Relaxed structures from a DFT study of these cases:
- an O vacancy near the interface of amorphous Al2O3 on bixbyite In2O3(001)
- an O vacancy with added N near the interface of amorphous Al2O3 on bixbyite In2O3(001)

They can include metastable forms and reference structures, such as a clean host or a free molecule. Learned potentials proposed many of the starting structures, and made any amorphous part.

A periodic cell (Al44In48NO137, charge -1), relaxed in r2SCAN:
230
Lattice="10.1571 0 0 0 10.1571 0 0 0 26.5713" pbc="T T T"
O 6.494 4.021 0.133
O 1.957 4.53 0.23
O 3.878 9.468 0.344
In 2.669 7.762 0.938
In 7.877 2.69 1.121
In 0.089 4.959 1.063
In 7.601 7.75 1.137
In 0.212 9.83 1.064
In 2.706 2.804 1.215
In 5.337 5.431 1.239
In 5.285 0.571 1.252
O 9.312 1.237 2.091
O 1.194 6.435 2.135
O 6.307 9.092 2.132
O 4.197 4.035 2.227
O 4.001 6.79 2.321
O 1.717 9.162 2.408
O 3.652 1.34 2.539
O 8.742 4.136 2.477
O 6.786 6.332 2.517
O 9.071 8.653 2.467
O 6.5 1.735 2.626
O 1.365 3.636 2.662
In 7.821 0.115 3.329
In 2.651 5.243 3.317
In 9.976 2.673 3.683
In 0.476 7.754 3.655
In 5.514 7.753 3.67
In 4.908 2.673 3.765
In 2.66 0.148 3.99
In 7.785 5.217 4.06
O 1.344 1.696 4.825
O 6.438 3.67 4.827
O 9.099 6.803 4.807
O 3.994 8.711 4.756
O 8.74 1.264 4.863
O 3.651 4.131 4.902
O 1.724 6.351 4.882
O 6.784 9.179 4.857
O 6.311 6.428 5.232
O 1.243 9.103 5.207
O 4.092 1.321 5.274
O 9.199 4.025 5.259
In 0.145 0.482 6.229
In 2.68 2.693 6.231
In 7.77 2.684 6.242
In 5.215 4.889 6.249
In 0.146 5.578 6.239
In 2.662 7.769 6.233
In 7.746 7.766 6.224
In 5.218 9.951 6.224
O 6.334 1.345 7.174
O 1.264 4.036 7.192
O 4.097 6.433 7.203
O 9.175 9.103 7.187
O 3.633 9.193 7.55
O 1.714 1.261 7.575
O 9.113 1.707 7.635
O 6.79 4.119 7.563
O 8.713 6.347 7.568
O 6.398 8.724 7.638
O 4.023 3.652 7.666
O 1.318 6.809 7.656
In 7.75 0.143 8.426
In 2.683 5.236 8.441
In 0.499 2.68 8.766
In 5.566 2.695 8.792
In 4.857 7.782 8.792
In 9.921 7.769 8.8
In 2.658 0.145 9.123
In 7.747 5.242 9.122
O 9.105 3.649 9.834
O 6.784 1.276 9.921
O 4.008 1.711 9.912
O 6.406 6.825 9.915
O 1.311 8.734 9.903
O 1.718 4.102 9.953
O 3.625 6.378 9.971
O 8.7 9.186 9.971
O 6.362 4.064 10.321
O 4.067 9.139 10.325
O 1.235 1.335 10.356
O 9.154 6.424 10.363
In 7.79 2.681 11.275
In 0.15 4.863 11.268
In 5.244 5.613 11.34
In 2.666 7.81 11.33
In 0.099 9.966 11.348
In 5.178 0.514 11.351
In 2.693 2.654 11.35
In 7.698 7.773 11.396
O 4.12 4.048 12.144
O 6.262 9.12 12.246
O 1.206 6.416 12.336
O 9.156 1.336 12.384
O 6.413 1.789 12.592
O 8.793 4.097 12.581
O 1.328 3.615 12.675
O 3.985 6.855 12.709
O 9.091 8.74 12.716
O 1.68 9.188 12.682
O 3.646 1.315 12.834
O 6.733 6.351 12.797
In 2.675 5.224 13.381
In 7.589 0.123 13.487
In 10.005 2.701 13.889
In 4.995 2.835 13.865
In 0.428 7.707 13.867
In 5.364 7.629 14.136
In 7.966 5.192 14.155
In 2.564 0.126 14.281
O 3.513 4.006 14.78
O 8.877 6.937 14.922
O 6.925 8.865 14.895
N 6.692 3.72 14.98
O 4.119 9.103 15.04
O 1.103 1.489 15.094
O 8.694 1.143 15.195
O 5.882 1.22 15.172
O 2.081 6.388 15.2
O 9.515 4.177 15.332
O 1.086 8.981 15.446
Al 7.274 2.117 15.742
O 5.044 6.115 15.65
Al 8.049 8.125 15.96
Al 4.794 0.205 16.086
Al 10.154 0.247 16.097
Al 3.285 5.094 16.216
O 3.376 1.222 16.309
Al 5.965 4.769 16.286
O 1.726 4.016 16.593
Al 1.969 2.203 16.723
Al 0.167 4.844 16.736
Al 1.735 7.369 16.679
O 9.145 9.12 16.942
O 4.623 3.996 17.124
O 0.162 6.585 17.231
O 7.057 7.604 17.305
O 7.455 4.939 17.363
O 0.65 1.157 17.521
O 7.345 2.1 17.537
O 2.939 6.247 17.623
O 5.608 9.94 17.569
O 1.493 8.588 18.02
O 9.768 4.012 18.328
Al 8.011 3.537 18.369
Al 7.586 6.357 18.387
Al 9.901 8.167 18.353
Al 5.876 8.351 18.525
O 2.45 2.729 18.56
Al 4.149 3.193 18.572
Al 6.564 0.847 18.687
O 4.185 8.11 19.022
Al 0.792 0.754 19.249
Al 3.532 6.337 19.342
O 5.048 1.838 19.405
Al 1.093 3.607 19.355
O 6.169 6.601 19.352
O 8.885 6.996 19.442
Al 2.602 8.752 19.366
O 6.883 9.414 19.548
O 4.272 4.599 19.642
O 9.784 9.564 19.614
O 6.946 3.932 19.701
O 2.468 0.29 19.805
O 7.73 1.454 20.047
O 0.287 2.212 20.167
O 2.142 7.295 20.244
O 1.867 4.795 20.389
Al 5.946 5.321 20.576
Al 8.264 9.856 20.641
Al 3.95 1.03 20.776
Al 6.485 2.575 20.887
O 4.329 6.309 21.198
Al 8.566 6.808 21.24
Al 3.652 4.26 21.4
Al 9.26 2.287 21.548
O 3.118 2.479 21.541
Al 1.664 6.183 21.601
O 5.554 1.228 21.74
O 7.305 5.705 21.718
O 5.44 3.961 21.765
O 7.902 8.395 21.793
O 3.757 9.509 21.785
O 9.171 0.557 22.023
O 10.053 6.144 21.987
O 7.755 2.973 22.088
Al 4.006 7.74 22.195
O 0.155 3.398 22.518
Al 1.84 2.866 22.823
O 2.554 4.683 22.787
O 2.398 7.366 22.828
O 1.496 0.981 22.952
Al 6.926 4.25 23.062
Al 2.944 0.015 23.2
Al 6.952 8.309 23.334
Al 0.008 0.091 23.394
Al 9.952 4.973 23.382
Al 5.743 1.198 23.477
O 5.229 7.755 23.498
O 0.116 8.584 23.949
O 6.911 10.03 23.985
O 4.124 0.925 24.133
O 6.17 2.743 24.163
O 8.429 4.686 24.151
O 6.122 5.403 24.157
O 7.957 7.386 24.429
O 0.847 5.891 24.548
Al 1.76 7.71 24.513
O 1.677 3.133 24.609
O 2.507 9.354 24.649
O 9.498 1.056 24.788
Al 4.839 6.373 24.885
Al 2.348 4.866 25.093
Al 7.495 5.806 25.245
Al 7.933 0.353 25.379
O 4.136 4.599 25.357
O 3.139 6.817 25.413
Al 9.46 7.772 25.387
Al 0.477 2.25 25.573
Al 5.285 3.27 25.584
Al 3.238 0.471 25.748
O 6.032 6.742 26.284
O 0.885 8.079 26.32
O 8.617 9.146 26.308
O 4.232 2.007 26.437
O 1.601 1.168 26.53
O 6.948 1.172 26.522
O 8.796 6.341 26.534
O 9.593 3.221 26.555

A periodic cell (Al44In48NO137, net moment 1 μB), relaxed in r2SCAN:
230
Lattice="10.1571 0 0 0 10.1571 0 0 0 26.5713" pbc="T T T"
O 6.49 4.032 0.133
O 1.965 4.533 0.26
O 3.881 9.481 0.348
In 2.677 7.776 0.946
In 7.878 2.699 1.117
In 0.086 4.968 1.075
In 7.602 7.76 1.138
In 0.214 9.84 1.064
In 5.292 0.58 1.248
In 2.706 2.8 1.23
In 5.343 5.439 1.248
O 9.313 1.245 2.093
O 1.195 6.443 2.14
O 6.308 9.1 2.134
O 4.2 4.041 2.232
O 4.004 6.797 2.328
O 1.717 9.171 2.411
O 3.658 1.342 2.545
O 8.74 4.14 2.481
O 6.79 6.342 2.522
O 9.072 8.662 2.469
O 6.503 1.744 2.626
O 1.366 3.638 2.675
In 7.821 0.121 3.325
In 2.652 5.248 3.314
In 9.973 2.675 3.682
In 0.473 7.76 3.651
In 5.514 7.76 3.668
In 4.91 2.676 3.764
In 2.66 0.152 3.989
In 7.783 5.221 4.059
O 1.34 1.696 4.828
O 6.436 3.673 4.832
O 9.098 6.806 4.808
O 3.994 8.716 4.759
O 8.736 1.266 4.867
O 3.648 4.135 4.906
O 1.722 6.351 4.883
O 6.784 9.186 4.86
O 6.309 6.432 5.236
O 1.241 9.104 5.209
O 4.092 1.327 5.278
O 9.194 4.025 5.263
In 0.141 0.482 6.22
In 2.677 2.695 6.222
In 7.765 2.685 6.235
In 5.211 4.892 6.242
In 0.145 5.579 6.227
In 2.659 7.769 6.221
In 7.743 7.769 6.215
In 5.216 9.953 6.216
O 6.329 1.346 7.184
O 1.258 4.036 7.195
O 4.092 6.432 7.203
O 9.172 9.105 7.186
O 3.63 9.191 7.547
O 1.707 1.264 7.575
O 9.102 1.707 7.638
O 6.783 4.115 7.568
O 8.71 6.348 7.568
O 6.396 8.726 7.639
O 4.015 3.653 7.67
O 1.318 6.808 7.655
In 7.744 0.144 8.413
In 2.675 5.234 8.427
In 0.489 2.681 8.749
In 5.558 2.694 8.779
In 4.85 7.778 8.771
In 9.919 7.766 8.781
In 2.653 0.141 9.105
In 7.745 5.239 9.109
O 9.104 3.649 9.841
O 6.777 1.268 9.937
O 4.004 1.706 9.911
O 6.394 6.817 9.907
O 1.306 8.731 9.898
O 1.712 4.103 9.957
O 3.616 6.369 9.97
O 8.694 9.188 9.962
O 6.36 4.059 10.326
O 4.062 9.13 10.319
O 1.225 1.336 10.351
O 9.148 6.423 10.365
In 5.179 0.501 11.321
In 2.67 2.652 11.321
In 7.781 2.679 11.259
In 0.151 4.864 11.257
In 5.225 5.604 11.314
In 2.662 7.804 11.315
In 0.097 9.961 11.32
In 7.689 7.779 11.353
O 4.115 4.025 12.137
O 6.261 9.123 12.244
O 1.202 6.406 12.343
O 9.144 1.331 12.372
O 6.407 1.804 12.624
O 8.796 4.086 12.586
O 1.335 3.615 12.701
O 3.988 6.849 12.702
O 9.083 8.732 12.693
O 1.669 9.178 12.671
O 3.617 1.283 12.811
O 6.718 6.357 12.781
In 2.691 5.223 13.375
In 7.622 0.1 13.457
In 4.908 2.732 13.811
In 0.42 7.717 13.841
In 9.995 2.682 13.876
In 7.971 5.255 14.08
In 5.367 7.649 14.121
In 2.543 0.096 14.279
O 3.622 4.019 14.768
O 8.868 6.95 14.908
O 6.923 8.901 14.905
O 4.136 9.124 15.018
O 1.076 1.461 15.078
N 6.82 3.736 15.087
O 8.683 1.103 15.193
O 5.832 1.311 15.213
O 2.132 6.362 15.197
O 9.384 4.121 15.36
O 1.083 8.951 15.438
O 5.105 6.132 15.642
Al 7.301 2.056 15.793
Al 8.037 8.129 15.969
Al -0.001 0.218 16.102
Al 4.775 0.211 16.102
Al 3.276 5.074 16.215
O 3.345 1.213 16.284
Al 5.984 4.821 16.368
O 1.677 3.983 16.456
Al 1.942 2.188 16.714
Al 0.123 4.815 16.735
Al 1.72 7.324 16.68
O 9.148 9.105 16.947
O 4.631 3.997 17.12
O 0.139 6.554 17.197
O 7.059 7.587 17.31
O 7.478 4.936 17.403
O 0.645 1.141 17.519
O 7.358 2.078 17.564
O 2.886 6.177 17.632
O 5.602 9.927 17.569
O 1.498 8.551 18.013
O 9.779 3.991 18.322
Al 8.022 3.514 18.405
Al 7.627 6.369 18.414
Al 9.909 8.175 18.371
O 2.436 2.779 18.502
Al 5.864 8.317 18.546
Al 4.154 3.189 18.575
Al 6.547 0.829 18.711
O 4.166 8.041 18.999
Al 0.79 0.758 19.257
O 5.032 1.821 19.391
Al 1.1 3.623 19.363
Al 3.394 6.258 19.383
O 6.224 6.615 19.388
Al 2.616 8.749 19.36
O 8.929 6.999 19.456
O 4.299 4.584 19.645
O 6.873 9.402 19.556
O 9.783 9.574 19.609
O 6.952 3.922 19.717
O 2.477 0.299 19.773
O 7.725 1.447 20.054
O 0.3 2.226 20.169
O 1.898 4.889 20.284
O 2.115 7.343 20.285
Al 5.959 5.328 20.583
Al 8.264 9.852 20.651
Al 3.951 1.032 20.78
Al 6.501 2.577 20.912
O 4.305 6.287 21.205
Al 8.582 6.809 21.26
Al 3.697 4.269 21.415
O 3.119 2.499 21.516
Al 9.277 2.286 21.566
Al 1.675 6.191 21.634
O 5.552 1.237 21.742
O 7.322 5.699 21.727
O 5.461 3.964 21.78
O 7.911 8.395 21.797
O 3.755 9.514 21.775
O 9.19 0.555 22.02
O 10.066 6.138 22.002
O 7.771 2.967 22.104
Al 4.008 7.74 22.192
O 0.167 3.407 22.51
O 2.524 4.697 22.718
Al 1.849 2.877 22.821
O 1.51 0.992 22.948
O 2.414 7.374 22.855
Al 6.945 4.254 23.078
Al 2.951 0.014 23.204
Al 6.958 8.314 23.34
Al 0.022 0.095 23.4
Al 9.967 4.972 23.4
Al 5.749 1.203 23.483
O 5.235 7.759 23.489
O 0.123 8.588 23.953
O 6.919 10.038 23.983
O 4.128 0.933 24.13
O 6.176 2.749 24.166
O 8.442 4.688 24.165
O 6.132 5.41 24.163
O 7.963 7.391 24.434
Al 1.768 7.721 24.534
O 1.679 3.162 24.605
O 0.863 5.894 24.561
O 2.507 9.368 24.657
O 9.508 1.069 24.785
Al 4.844 6.378 24.888
Al 2.345 4.885 25.141
O 4.129 4.604 25.327
Al 7.501 5.812 25.255
Al 7.941 0.365 25.378
O 3.147 6.827 25.439
Al 9.463 7.784 25.392
Al 0.484 2.265 25.573
Al 5.283 3.281 25.581
Al 3.242 0.485 25.752
O 6.035 6.748 26.288
O 0.889 8.087 26.325
O 8.623 9.158 26.309
O 4.233 2.019 26.437
O 1.605 1.183 26.53
O 6.953 1.181 26.519
O 8.801 6.351 26.541
O 9.599 3.234 26.558

A periodic cell (Al44In48NO137, charge +1), relaxed in r2SCAN:
230
Lattice="10.1571 0 0 0 10.1571 0 0 0 26.5713" pbc="T T T"
O 6.496 4.045 0.119
O 1.959 4.522 0.26
O 3.88 9.479 0.347
In 2.679 7.776 0.944
In 7.876 2.705 1.111
In 0.086 4.972 1.071
In 7.598 7.765 1.135
In 0.212 9.837 1.058
In 5.29 0.583 1.244
In 2.705 2.799 1.23
In 5.344 5.444 1.252
O 9.316 1.251 2.088
O 1.199 6.447 2.135
O 6.31 9.109 2.13
O 4.2 4.045 2.225
O 4.005 6.803 2.334
O 1.719 9.178 2.405
O 3.663 1.351 2.542
O 8.74 4.146 2.477
O 6.79 6.351 2.521
O 9.072 8.669 2.463
O 6.505 1.755 2.622
O 1.372 3.646 2.677
In 7.828 0.135 3.311
In 2.654 5.259 3.304
In 0.48 7.775 3.636
In 9.974 2.688 3.668
In 5.516 7.774 3.658
In 4.917 2.693 3.754
In 2.659 0.171 3.976
In 7.792 5.241 4.048
O 4.004 8.745 4.748
O 1.346 1.72 4.824
O 6.439 3.7 4.825
O 9.106 6.826 4.797
O 6.792 9.209 4.847
O 8.739 1.285 4.863
O 3.655 4.159 4.903
O 1.73 6.371 4.874
O 6.319 6.457 5.235
O 1.247 9.127 5.201
O 4.094 1.356 5.272
O 9.205 4.047 5.254
In 0.152 0.514 6.204
In 2.683 2.726 6.209
In 7.774 2.714 6.211
In 5.218 4.919 6.226
In 0.157 5.604 6.203
In 2.67 7.798 6.193
In 7.755 7.797 6.194
In 5.231 9.989 6.184
O 6.335 1.385 7.17
O 1.262 4.069 7.197
O 4.097 6.461 7.186
O 9.185 9.14 7.168
O 3.64 9.228 7.528
O 1.71 1.306 7.573
O 9.109 1.755 7.636
O 6.799 4.143 7.564
O 8.735 6.379 7.553
O 1.34 6.839 7.639
O 6.414 8.777 7.611
O 4.022 3.688 7.67
In 7.754 0.189 8.375
In 2.679 5.268 8.407
In 0.487 2.726 8.739
In 4.862 7.823 8.713
In 9.953 7.804 8.736
In 5.576 2.727 8.756
In 2.678 0.187 9.076
In 7.772 5.263 9.082
O 6.418 6.858 9.807
O 6.798 1.302 9.927
O 4.018 1.754 9.905
O 9.115 3.677 9.905
O 3.625 6.419 9.95
O 1.328 8.781 9.876
O 8.73 9.243 9.921
O 1.701 4.161 9.962
O 1.241 1.383 10.34
O 6.38 4.086 10.331
O 9.188 6.454 10.335
O 4.094 9.173 10.303
In 5.239 5.669 11.22
In 7.736 7.842 11.236
In 5.206 0.542 11.287
In 2.662 2.712 11.279
In 7.782 2.707 11.277
In 0.14 4.902 11.288
In 2.683 7.851 11.274
In 0.124 10.007 11.284
O 4.09 4.126 12.089
O 6.305 9.16 12.229
O 1.232 6.455 12.318
O 9.183 1.383 12.365
O 6.407 1.787 12.621
O 6.783 6.427 12.562
O 9.105 8.781 12.642
O 1.35 3.668 12.725
O 8.793 4.102 12.735
O 4.027 6.93 12.701
O 1.699 9.213 12.655
O 3.629 1.365 12.794
In 2.713 5.328 13.374
In 7.69 0.15 13.456
In 4.867 2.887 13.664
In 0.414 7.759 13.785
In 10.101 2.637 13.882
In 5.546 7.794 13.873
In 7.826 5.341 14.047
In 2.637 0.077 14.236
O 3.67 4.195 14.782
O 8.929 6.907 14.841
O 7.014 8.917 14.886
O 4.353 9.287 14.905
O 1.198 1.382 15.083
O 8.875 0.94 15.165
N 6.381 3.025 15.175
O 6.124 5.779 15.153
O 2.125 6.289 15.241
O 6.197 1.468 15.416
O 1.16 8.857 15.442
O 9.089 3.647 15.597
Al 7.886 2.201 15.903
Al 8.049 8.031 15.954
Al 0.089 0.068 16.104
Al 4.916 0.323 16.102
O 3.502 1.329 16.291
Al 5.982 4.49 16.326
Al 2.983 4.889 16.279
O 1.501 3.833 16.377
Al 1.96 2.083 16.728
Al 1.589 7.193 16.703
Al 10.097 4.616 16.789
O 9.17 8.995 16.94
O 0.022 6.362 17.131
O 4.508 4.083 17.151
O 7.034 7.508 17.283
O 7.441 4.753 17.426
O 0.697 1.017 17.521
O 7.55 1.987 17.633
O 5.656 9.896 17.552
O 2.768 6.056 17.658
O 1.409 8.409 18.041
O 9.758 3.916 18.434
Al 7.584 6.258 18.37
Al 9.822 8.152 18.435
O 2.407 2.776 18.478
Al 5.867 8.264 18.545
Al 4.132 3.158 18.592
Al 8.027 3.415 18.558
Al 6.579 0.788 18.717
O 4.141 7.968 18.91
Al 0.777 0.696 19.286
Al 2.602 8.678 19.326
O 5.021 1.775 19.361
Al 1.099 3.571 19.432
Al 3.344 6.178 19.401
O 6.211 6.559 19.375
O 8.881 6.931 19.44
O 6.866 9.361 19.567
O 9.741 9.543 19.636
O 2.474 0.233 19.736
O 4.279 4.532 19.678
O 6.901 3.884 19.771
O 7.706 1.424 20.096
O 0.306 2.155 20.205
O 1.892 4.87 20.297
O 2.129 7.31 20.312
Al 5.932 5.313 20.615
Al 8.232 9.822 20.698
Al 3.945 0.984 20.775
Al 6.483 2.55 20.966
O 4.31 6.265 21.209
Al 8.56 6.77 21.263
Al 3.697 4.224 21.445
O 3.099 2.461 21.497
Al 9.272 2.244 21.612
O 7.306 5.667 21.741
Al 1.667 6.166 21.664
O 5.532 1.207 21.75
O 5.446 3.935 21.821
O 7.891 8.357 21.807
O 3.742 9.489 21.772
O 10.052 6.11 22.002
O 9.171 0.516 22.051
O 7.768 2.94 22.134
Al 3.998 7.714 22.198
O 0.164 3.388 22.512
O 2.519 4.664 22.726
Al 1.841 2.843 22.832
O 1.498 0.965 22.939
O 2.41 7.348 22.871
Al 6.939 4.232 23.106
Al 2.94 10.145 23.206
Al 0.022 0.064 23.423
Al 9.954 4.952 23.412
Al 6.946 8.287 23.36
Al 5.733 1.179 23.5
O 5.222 7.741 23.496
O 0.115 8.556 23.956
O 6.907 10.017 23.99
O 4.108 0.92 24.128
O 6.168 2.727 24.175
O 8.433 4.665 24.181
O 6.125 5.395 24.177
O 7.954 7.366 24.445
O 1.675 3.135 24.609
O 0.862 5.868 24.56
Al 1.76 7.704 24.551
O 2.489 9.357 24.664
O 9.506 1.053 24.793
Al 4.835 6.367 24.897
Al 2.337 4.863 25.142
O 4.119 4.594 25.321
Al 7.49 5.786 25.28
Al 7.934 0.357 25.381
Al 9.452 7.766 25.4
O 3.142 6.82 25.453
Al 0.477 2.254 25.585
Al 5.278 3.28 25.584
Al 3.231 0.479 25.755
O 6.026 6.748 26.294
O 0.881 8.072 26.328
O 8.616 9.149 26.307
O 4.229 2.017 26.435
O 1.6 1.173 26.538
O 6.951 1.181 26.52
O 9.596 3.234 26.558
O 8.796 6.34 26.551

A periodic cell (Al44In48NO137, charge +1), relaxed in r2SCAN:
230
Lattice="10.1571 0 0 0 10.1571 0 0 0 26.5713" pbc="T T T"
O 6.509 4.066 0.104
O 1.972 4.522 0.282
O 3.889 9.489 0.345
In 2.687 7.788 0.951
In 7.887 2.719 1.11
In 0.093 4.981 1.082
In 7.609 7.774 1.143
In 0.219 9.847 1.062
In 5.3 0.592 1.245
In 2.716 2.797 1.244
In 5.355 5.455 1.258
O 9.325 1.263 2.084
O 1.21 6.457 2.135
O 6.319 9.119 2.131
O 4.215 4.05 2.223
O 4.016 6.812 2.337
O 1.73 9.189 2.406
O 3.677 1.355 2.545
O 8.749 4.155 2.475
O 6.801 6.359 2.522
O 9.083 8.68 2.464
O 6.516 1.766 2.619
O 1.382 3.653 2.685
In 7.837 0.146 3.315
In 2.667 5.266 3.309
In 0.492 7.784 3.643
In 9.986 2.693 3.675
In 5.528 7.784 3.664
In 4.933 2.701 3.758
In 2.673 0.176 3.984
In 7.805 5.249 4.053
O 1.361 1.724 4.826
O 6.456 3.706 4.825
O 9.118 6.833 4.796
O 4.016 8.752 4.752
O 6.803 9.217 4.848
O 8.753 1.292 4.863
O 3.671 4.165 4.899
O 1.743 6.38 4.875
O 6.334 6.466 5.233
O 1.261 9.132 5.203
O 4.111 1.362 5.273
O 9.219 4.055 5.253
In 0.168 0.519 6.211
In 2.699 2.731 6.211
In 7.792 2.722 6.218
In 5.234 4.928 6.227
In 0.172 5.609 6.207
In 2.685 7.804 6.201
In 7.768 7.806 6.198
In 5.243 9.995 6.194
O 6.351 1.393 7.176
O 1.28 4.072 7.193
O 4.115 6.472 7.184
O 9.197 9.145 7.167
O 8.748 6.386 7.548
O 3.654 9.237 7.535
O 1.733 1.306 7.575
O 9.13 1.756 7.635
O 6.815 4.152 7.56
O 1.354 6.843 7.639
O 6.428 8.784 7.617
O 4.043 3.694 7.662
In 7.766 0.2 8.381
In 2.701 5.271 8.403
In 0.52 2.721 8.745
In 4.872 7.836 8.73
In 9.966 7.81 8.736
In 5.594 2.74 8.761
In 2.701 0.199 9.093
In 7.787 5.272 9.08
O 6.423 6.857 9.81
O 6.81 1.313 9.941
O 4.038 1.778 9.908
O 9.136 3.68 9.873
O 3.64 6.423 9.942
O 1.339 8.783 9.877
O 8.747 9.258 9.916
O 1.746 4.15 9.955
O 6.401 4.099 10.327
O 9.198 6.46 10.33
O 4.105 9.194 10.321
O 1.272 1.387 10.355
In 5.236 5.651 11.235
In 7.734 7.861 11.213
In 5.205 0.605 11.326
In 2.711 2.717 11.323
In 7.81 2.716 11.266
In 0.186 4.898 11.25
In 2.686 7.85 11.27
In 0.145 10.01 11.287
O 4.125 4.121 12.15
O 6.308 9.203 12.2
O 1.25 6.437 12.314
O 9.2 1.367 12.379
O 6.756 6.495 12.564
O 9.111 8.765 12.625
O 6.469 1.867 12.673
O 1.345 3.642 12.704
O 8.868 4.097 12.664
O 3.996 6.922 12.683
O 1.701 9.213 12.67
O 3.685 1.379 12.815
In 7.697 0.133 13.434
In 2.735 5.279 13.386
In 0.421 7.737 13.762
In 5.484 7.858 13.816
In 10.097 2.63 13.876
In 4.952 2.898 13.861
In 7.877 5.353 13.912
In 2.639 0.115 14.225
O 3.387 3.927 14.805
N 6.171 4.553 14.754
O 8.883 6.897 14.811
O 6.989 8.895 14.863
O 4.34 9.31 14.864
O 1.123 1.315 15.078
O 8.794 0.807 15.213
O 5.441 5.918 15.183
O 2.039 6.212 15.231
O 6.082 1.613 15.327
O 1.078 8.77 15.475
O 8.874 3.468 15.565
Al 7.719 2.017 15.894
Al 8.032 8.028 15.931
Al 4.958 0.361 16.029
Al 0.049 0.011 16.111
Al 2.852 4.805 16.246
O 3.449 1.257 16.286
O 1.327 3.753 16.371
Al 5.927 4.842 16.538
Al 1.91 2.031 16.699
Al 1.445 7.09 16.697
Al 9.906 4.489 16.755
O 9.108 8.963 16.996
O 4.516 4.047 17.143
O 10.03 6.227 17.082
O 6.988 7.403 17.204
O 0.674 0.957 17.531
O 7.462 4.774 17.453
O 5.651 9.863 17.497
O 7.415 1.964 17.62
O 2.652 5.954 17.645
O 1.345 8.309 18.061
O 2.364 2.764 18.444
O 9.662 3.826 18.433
Al 7.698 6.288 18.375
Al 5.843 8.219 18.492
Al 9.785 8.259 18.513
Al 4.098 3.119 18.576
Al 7.945 3.347 18.571
Al 6.502 0.749 18.709
O 4.119 7.893 18.828
Al 0.796 0.723 19.306
O 4.96 1.72 19.346
O 6.259 6.532 19.329
Al 2.605 8.64 19.277
Al 1.05 3.583 19.38
Al 3.221 6.092 19.377
O 8.913 6.995 19.481
O 6.848 9.324 19.536
O 2.474 0.194 19.718
O 4.212 4.494 19.681
O 9.729 9.609 19.684
O 6.815 3.86 19.752
O 7.656 1.419 20.06
O 0.322 2.171 20.233
O 1.79 4.922 20.214
O 2.166 7.322 20.343
Al 5.931 5.328 20.601
Al 8.189 9.85 20.706
Al 3.939 0.96 20.775
Al 6.481 2.547 20.977
O 4.34 6.245 21.207
Al 8.56 6.797 21.299
O 3.112 2.446 21.505
Al 3.74 4.2 21.463
Al 9.302 2.263 21.645
O 7.313 5.668 21.721
Al 1.657 6.157 21.663
O 5.54 1.2 21.751
O 5.463 3.933 21.831
O 7.866 8.381 21.818
O 3.744 9.487 21.775
O 10.046 6.125 22.028
O 9.141 0.538 22.065
O 7.785 2.961 22.108
Al 3.989 7.699 22.179
O 0.17 3.398 22.549
O 2.501 4.663 22.652
Al 1.85 2.847 22.83
O 1.491 0.964 22.933
O 2.413 7.333 22.882
Al 6.948 4.244 23.1
Al 2.936 10.143 23.206
Al 0.013 0.068 23.422
Al 9.958 4.962 23.434
Al 6.928 8.299 23.377
Al 5.728 1.182 23.504
O 5.207 7.746 23.494
O 0.114 8.56 23.954
O 6.898 10.025 24.005
O 4.1 0.93 24.123
O 6.177 2.731 24.167
O 8.431 4.674 24.184
O 6.129 5.407 24.167
O 7.951 7.373 24.445
O 1.702 3.145 24.61
O 0.878 5.861 24.571
Al 1.764 7.706 24.558
O 2.491 9.36 24.667
O 9.512 1.064 24.794
Al 4.835 6.376 24.891
Al 2.344 4.873 25.178
O 4.121 4.598 25.295
Al 7.483 5.79 25.289
Al 7.938 0.372 25.386
Al 9.448 7.781 25.404
O 3.143 6.821 25.469
Al 0.492 2.265 25.583
Al 5.286 3.289 25.578
Al 3.235 0.488 25.755
O 6.025 6.754 26.29
O 0.881 8.078 26.326
O 8.617 9.162 26.309
O 4.238 2.027 26.432
O 1.609 1.182 26.537
O 6.956 1.202 26.52
O 9.609 3.249 26.551
O 8.798 6.351 26.551
